Relaxed surfaces of SmSrNaO3 (Imm2)

Miller indices refer to the conventional cell with roughly a = 3.5 Å, b = 4.9 Å, c = 10.5 Å. A slab's termination, or an adsorbate's site, needn't be the most stable one. Unless it was free, the lattice is the bulk crystal's, which may come from another functional.

A (010) slab (5 Na, 15 O, 5 Sm and 5 Sr atoms), relaxed in r2SCAN:
30
Lattice="3.5514 0 0 0 10.8845 0 0 0 25.0942" pbc="T T F"
Sr 0 7.232 7.649
Na 0 3.785 7.68
O 1.776 9.161 7.735
O 1.776 1.376 7.78
O 1.776 5.534 7.838
Sm 0 10.809 7.896
O 0 0.058 10.136
Sm 1.776 5.405 10.108
O 0 6.984 10.086
Na 1.776 9.017 10.128
Sr 1.776 1.939 10.153
O 0 3.78 10.154
O 1.776 1.436 12.547
Na 0 3.816 12.547
O 1.776 5.554 12.547
Sr 0 7.317 12.547
O 1.776 9.195 12.547
Sm 0 10.796 12.547
Sr 1.776 1.939 14.941
O 0 3.78 14.941
O 0 0.058 14.958
Sm 1.776 5.405 14.986
O 0 6.984 15.008
Na 1.776 9.017 14.966
Sm 0 10.809 17.198
O 1.776 1.376 17.315
O 1.776 5.534 17.256
Na 0 3.785 17.414
Sr 0 7.232 17.445
O 1.776 9.161 17.36
